Relaxed crystal structures

CdGa10O16 (R3m), relaxed in r2SCAN:
{"group": "R3m", "cell": {"a": 5.956, "c": 28.285}, "sites": [["Cd", "3a", 0, 0, -0.0009], ["Ga", "3a", 0, 0, 0.1173], ["Ga", "3a", 0, 0, 0.3119], ["Ga", "3a", 0, 0, 0.5011], ["Ga", "3a", 0, 0, 0.6213], ["Ga", "9b", 0.1622, 0.8378, 0.8878], ["Ga", "9b", 0.1675, 0.8325, 0.3979], ["O", "3a", 0, 0, 0.1867], ["O", "3a", 0, 0, 0.4356], ["O", "3a", 0, 0, 0.6881], ["O", "3a", 0, 0, 0.9238], ["O", "9b", 0.1543, 0.8457, 0.2671], ["O", "9b", 0.1636, 0.8364, 0.7636], ["O", "9b", 0.1672, 0.8328, 0.5226], ["O", "9b", 0.1918, 0.8082, 0.0235]]}

CdAl10O16 (R3m), relaxed in r2SCAN:
{"group": "R3m", "cell": {"a": 5.717, "c": 27.362}, "sites": [["Cd", "3a", 0, 0, -0.0016], ["Al", "3a", 0, 0, 0.1177], ["Al", "3a", 0, 0, 0.3124], ["Al", "3a", 0, 0, 0.5003], ["Al", "3a", 0, 0, 0.6214], ["Al", "9b", 0.1615, 0.8385, 0.8878], ["Al", "9b", 0.1674, 0.8326, 0.3977], ["O", "3a", 0, 0, 0.1869], ["O", "3a", 0, 0, 0.4357], ["O", "3a", 0, 0, 0.6879], ["O", "3a", 0, 0, 0.922], ["O", "9b", 0.1541, 0.8459, 0.2678], ["O", "9b", 0.1655, 0.8345, 0.7628], ["O", "9b", 0.1647, 0.8353, 0.523], ["O", "9b", 0.1947, 0.8053, 0.0239]]}

ZnGa10O16 (R3m), relaxed in r2SCAN:
{"group": "R3m", "cell": {"a": 5.896, "c": 28.059}, "sites": [["Zn", "3a", 0, 0, 0.0001], ["Ga", "3a", 0, 0, 0.1181], ["Ga", "3a", 0, 0, 0.3119], ["Ga", "3a", 0, 0, 0.501], ["Ga", "3a", 0, 0, 0.6213], ["Ga", "9b", 0.162, 0.838, 0.8895], ["Ga", "9b", 0.1684, 0.8316, 0.3972], ["O", "3a", 0, 0, 0.1874], ["O", "3a", 0, 0, 0.4345], ["O", "3a", 0, 0, 0.6882], ["O", "3a", 0, 0, 0.929], ["O", "9b", 0.1544, 0.8456, 0.2673], ["O", "9b", 0.1629, 0.8371, 0.764], ["O", "9b", 0.1683, 0.8317, 0.5233], ["O", "9b", 0.1839, 0.8161, 0.0216]]}

CaGa10O16 (R3m), relaxed in r2SCAN:
{"group": "R3m", "cell": {"a": 5.97, "c": 28.386}, "sites": [["Ca", "3a", 0, 0, -0.0014], ["Ga", "3a", 0, 0, 0.1174], ["Ga", "3a", 0, 0, 0.3125], ["Ga", "3a", 0, 0, 0.5008], ["Ga", "3a", 0, 0, 0.6207], ["Ga", "9b", 0.1619, 0.8381, 0.8873], ["Ga", "9b", 0.1666, 0.8334, 0.3977], ["O", "3a", 0, 0, 0.1866], ["O", "3a", 0, 0, 0.4358], ["O", "3a", 0, 0, 0.6875], ["O", "3a", 0, 0, 0.9225], ["O", "9b", 0.1542, 0.8458, 0.2671], ["O", "9b", 0.1643, 0.8357, 0.763], ["O", "9b", 0.1666, 0.8334, 0.5224], ["O", "9b", 0.1924, 0.8076, 0.0238]]}
